Relaxed structures from a DFT study of H2O adsorbed on Rh(111) precovered with 7.0 Cl per nm²

They can include metastable forms and reference structures, such as a clean host or a free molecule. Learned potentials proposed many of the starting structures, and made any amorphous part.

A slab (Cl7H2ORh64), relaxed in rev-vdW-DF2 with the first 32 atoms held:
74
Lattice="10.7803 0 0 -5.3901 9.336 0 0 0 22.5" pbc="T T F"
Rh 0 1.556 6
Rh 2.695 1.556 6
Rh 5.39 1.556 6
Rh 8.085 1.556 6
Rh -1.347 3.89 6
Rh 1.347 3.89 6
Rh 4.043 3.89 6
Rh 6.738 3.89 6
Rh -2.695 6.224 6
Rh 0 6.224 6
Rh 2.695 6.224 6
Rh 5.39 6.224 6
Rh -4.043 8.558 6
Rh -1.348 8.558 6
Rh 1.348 8.558 6
Rh 4.043 8.558 6
Rh 1.347 0.778 8.2
Rh 4.043 0.778 8.2
Rh 6.738 0.778 8.2
Rh 9.433 0.778 8.2
Rh 0 3.112 8.2
Rh 2.695 3.112 8.2
Rh 5.39 3.112 8.2
Rh 8.085 3.112 8.2
Rh -1.347 5.446 8.2
Rh 1.347 5.446 8.2
Rh 4.043 5.446 8.2
Rh 6.738 5.446 8.2
Rh -2.695 7.78 8.2
Rh 0 7.78 8.2
Rh 2.695 7.78 8.2
Rh 5.39 7.78 8.2
Rh -0.004 0.013 10.361
Rh 5.39 0.007 10.418
Rh 8.091 0.002 10.407
Rh -1.343 2.342 10.403
Rh 1.343 2.347 10.371
Rh 4.037 2.319 10.368
Rh 6.745 2.32 10.379
Rh -0.006 4.671 10.357
Rh 2.705 4.662 10.364
Rh 5.391 4.676 10.369
Rh 8.071 4.661 10.367
Rh -4.033 7.006 10.368
Rh -1.337 7.006 10.397
Rh 1.338 7.012 10.366
Rh 4.027 7.004 10.367
Rh -2.699 9.328 10.396
Rh 5.377 1.537 12.545
Rh 1.353 3.891 12.519
Rh 4.037 3.897 12.522
Rh 6.734 3.899 12.527
Rh -2.699 6.216 12.547
Rh 2.708 6.227 12.522
Rh 5.379 6.212 12.525
Rh 0.001 6.251 12.522
Rh -4.027 8.544 12.525
Rh 4.027 8.558 12.534
Rh 0.006 1.594 12.558
Rh 2.676 1.568 12.555
Rh 8.121 1.552 12.584
Rh -1.378 3.896 12.557
Rh -1.362 8.564 12.599
Rh 1.351 8.571 12.584
Cl 5.275 3.104 14.409
Cl 1.415 5.45 14.392
Cl 5.339 7.708 14.4
Cl 1.357 1.695 14.534
Cl -2.122 5.054 14.526
O 1.424 8.474 14.723
Cl 8.427 1.616 14.895
Cl -1.548 8.597 14.915
H 0.475 8.54 15.029
H 1.9 9.3 15.022

A slab (Cl7H2ORh64), relaxed in rev-vdW-DF2 with the first 32 atoms held:
74
Lattice="10.7803 0 0 -5.3901 9.336 0 0 0 22.5" pbc="T T F"
Rh 0 1.556 6
Rh 2.695 1.556 6
Rh 5.39 1.556 6
Rh 8.085 1.556 6
Rh -1.347 3.89 6
Rh 1.347 3.89 6
Rh 4.043 3.89 6
Rh 6.738 3.89 6
Rh -2.695 6.224 6
Rh 0 6.224 6
Rh 2.695 6.224 6
Rh 5.39 6.224 6
Rh -4.043 8.558 6
Rh -1.348 8.558 6
Rh 1.348 8.558 6
Rh 4.043 8.558 6
Rh 1.347 0.778 8.2
Rh 4.043 0.778 8.2
Rh 6.738 0.778 8.2
Rh 9.433 0.778 8.2
Rh 0 3.112 8.2
Rh 2.695 3.112 8.2
Rh 5.39 3.112 8.2
Rh 8.085 3.112 8.2
Rh -1.347 5.446 8.2
Rh 1.347 5.446 8.2
Rh 4.043 5.446 8.2
Rh 6.738 5.446 8.2
Rh -2.695 7.78 8.2
Rh 0 7.78 8.2
Rh 2.695 7.78 8.2
Rh 5.39 7.78 8.2
Rh 5.393 0.009 10.37
Rh 10.771 0.002 10.356
Rh -1.336 2.337 10.399
Rh 1.34 2.341 10.365
Rh 4.031 2.335 10.367
Rh 6.747 2.349 10.396
Rh -2.69 4.661 10.371
Rh 0.007 4.674 10.419
Rh 2.701 4.671 10.408
Rh 5.384 4.676 10.359
Rh -4.047 7.016 10.37
Rh -1.351 6.988 10.37
Rh 1.358 6.992 10.381
Rh 4.049 7.01 10.398
Rh -2.683 9.33 10.363
Rh 2.678 9.334 10.369
Rh 2.707 1.545 12.513
Rh -0.001 1.572 12.523
Rh 5.378 1.561 12.55
Rh 4.039 3.868 12.548
Rh 6.76 3.889 12.531
Rh -2.69 6.241 12.527
Rh -0.007 6.203 12.549
Rh 5.375 6.265 12.535
Rh -4.042 8.551 12.525
Rh -1.356 8.554 12.523
Rh 1.343 8.574 12.529
Rh 8.073 1.559 12.557
Rh -1.345 3.885 12.606
Rh 1.356 3.9 12.579
Rh 2.732 6.22 12.583
Rh 4.015 8.563 12.557
Cl 1.377 0.695 14.394
Cl 6.715 5.629 14.395
Cl -0.131 7.756 14.413
Cl 8.603 0.357 14.523
Cl 4.763 2.69 14.533
O 1.5 3.755 14.708
Cl -1.435 3.83 14.933
Cl 3.049 6.279 14.894
H 0.555 3.812 15.033
H 1.977 4.579 15.011

A slab (Cl7H2ORh64), relaxed in rev-vdW-DF2 with the first 32 atoms held:
74
Lattice="10.7803 0 0 -5.3901 9.336 0 0 0 22.5" pbc="T T F"
Rh 0 1.556 6
Rh 2.695 1.556 6
Rh 5.39 1.556 6
Rh 8.085 1.556 6
Rh -1.347 3.89 6
Rh 1.347 3.89 6
Rh 4.043 3.89 6
Rh 6.738 3.89 6
Rh -2.695 6.224 6
Rh 0 6.224 6
Rh 2.695 6.224 6
Rh 5.39 6.224 6
Rh -4.043 8.558 6
Rh -1.348 8.558 6
Rh 1.348 8.558 6
Rh 4.043 8.558 6
Rh 1.347 0.778 8.2
Rh 4.043 0.778 8.2
Rh 6.738 0.778 8.2
Rh 9.433 0.778 8.2
Rh 0 3.112 8.2
Rh 2.695 3.112 8.2
Rh 5.39 3.112 8.2
Rh 8.085 3.112 8.2
Rh -1.347 5.446 8.2
Rh 1.347 5.446 8.2
Rh 4.043 5.446 8.2
Rh 6.738 5.446 8.2
Rh -2.695 7.78 8.2
Rh 0 7.78 8.2
Rh 2.695 7.78 8.2
Rh 5.39 7.78 8.2
Rh -0.003 0.017 10.372
Rh 5.388 0.018 10.383
Rh 1.353 2.328 10.365
Rh 4.04 2.339 10.406
Rh 6.735 2.338 10.41
Rh 9.422 2.33 10.364
Rh -2.689 4.658 10.367
Rh -0.002 4.679 10.369
Rh 2.68 4.657 10.369
Rh 5.389 4.669 10.387
Rh -1.36 7.002 10.377
Rh 1.352 7.003 10.374
Rh 4.039 7.001 10.358
Rh 6.734 7.001 10.359
Rh -2.69 9.323 10.402
Rh 2.686 9.327 10.4
Rh -0.003 1.551 12.523
Rh -1.357 3.89 12.517
Rh 1.349 3.892 12.519
Rh -0.004 6.214 12.528
Rh 5.387 6.224 12.503
Rh -4.027 8.567 12.539
Rh -1.374 8.552 12.545
Rh 1.369 8.553 12.544
Rh 4.019 8.565 12.537
Rh 2.699 1.523 12.577
Rh 8.083 1.526 12.581
Rh 5.387 1.597 12.573
Rh 4.019 3.891 12.558
Rh 6.754 3.894 12.554
Rh -2.69 6.199 12.557
Rh 2.684 6.2 12.557
Cl -0.012 3.163 14.385
Cl -0.01 7.72 14.414
Cl 5.38 7.847 14.391
Cl 3.318 5.014 14.542
Cl 7.441 5.022 14.547
O 5.376 1.91 14.686
Cl 8.185 1.046 14.867
Cl 2.558 1.058 14.864
H 4.551 1.5 15.063
H 6.199 1.496 15.065
